Relaxed structures: CoAl(110) on ZrC(001) (rock salt structure)

The metal film is strained to fit the substrate, and the learned potential PET-MAD placed it. DFT then relaxed the substrate's upper half and the film's two nearest planes, with the rest of the film rigid.

The substrate's slab alone (24 C and 24 Zr atoms), relaxed in r2SCAN+rVV10:
48
Lattice="3.3255 3.3255 0 -9.9766 9.9766 0 0 0 26.3904" pbc="T T F"
C 0 -0.001 5.5
C 0 3.325 5.5
C 0 6.65 5.5
C -6.651 6.65 5.5
C -3.325 6.65 5.5
C -6.651 9.976 5.5
Zr -1.663 1.663 5.564
Zr 1.663 1.663 5.564
Zr -4.988 4.988 5.564
Zr -1.663 4.988 5.564
Zr -8.314 8.314 5.564
Zr -4.988 8.314 5.564
Zr 0 0 7.834
C -1.663 1.663 7.834
C 1.663 1.663 7.834
Zr -3.325 3.325 7.834
Zr 0 3.326 7.834
C -4.988 4.988 7.834
C -1.663 4.988 7.834
Zr -6.651 6.651 7.834
Zr -3.326 6.651 7.834
C -8.314 8.314 7.834
C -4.988 8.314 7.834
Zr -6.651 9.977 7.834
C 0 0 10.193
Zr -1.663 1.663 10.165
Zr 1.663 1.663 10.165
C -3.325 3.325 10.193
C 0 3.326 10.193
Zr -4.988 4.988 10.165
Zr -1.663 4.988 10.165
C -6.651 6.651 10.193
C -3.325 6.651 10.193
Zr -8.314 8.314 10.165
Zr -4.988 8.314 10.165
C -6.651 9.976 10.193
Zr 0 0 12.448
Zr -3.326 3.326 12.448
Zr 0 3.326 12.448
Zr -6.651 6.651 12.448
Zr -3.326 6.651 12.448
Zr -6.651 9.977 12.448
C -1.663 1.663 12.508
C 1.663 1.663 12.508
C -4.988 4.989 12.508
C -1.663 4.989 12.508
C -8.314 8.314 12.508
C -4.988 8.314 12.508

The strained film alone (24 Al and 24 Co atoms), relaxed in r2SCAN+rVV10:
48
Lattice="3.3255 3.3255 0 -9.9766 9.9766 0 0 0 26.3904" pbc="T T F"
Al 0.714 3.385 14.668
Al -2.057 3.939 14.668
Al -1.503 7.819 14.668
Al -4.274 8.373 14.668
Al -7.046 8.927 14.668
Al -6.491 12.807 14.668
Co -0.949 1.72 14.842
Co -0.394 5.6 14.842
Co -3.166 6.154 14.842
Co -5.937 6.709 14.842
Co -5.383 10.589 14.842
Co -8.154 11.143 14.842
Al 0.435 1.44 16.742
Al 0.989 5.32 16.742
Al -1.782 5.874 16.742
Al -4.554 6.429 16.742
Al -3.999 10.308 16.742
Al -6.771 10.863 16.742
Co 2.098 3.103 16.784
Co -0.673 3.657 16.784
Co -3.444 4.211 16.784
Co -2.89 8.091 16.784
Co -5.661 8.645 16.784
Co -8.433 9.2 16.784
Co -0.95 1.717 18.744
Al 0.713 3.38 18.744
Al -2.058 3.934 18.744
Co -0.396 5.597 18.744
Co -3.167 6.151 18.744
Co -5.938 6.706 18.744
Al -1.504 7.814 18.744
Al -4.276 8.368 18.744
Al -7.047 8.923 18.744
Co -5.384 10.585 18.744
Co -8.155 11.14 18.744
Al -6.492 12.802 18.744
Al 0.436 1.44 20.736
Co 2.098 3.103 20.736
Co -0.673 3.657 20.736
Co -3.444 4.211 20.736
Al 0.99 5.32 20.736
Al -1.781 5.874 20.736
Al -4.553 6.428 20.736
Co -2.89 8.091 20.736
Co -5.661 8.645 20.736
Co -8.432 9.2 20.736
Al -3.998 10.308 20.736
Al -6.77 10.863 20.736
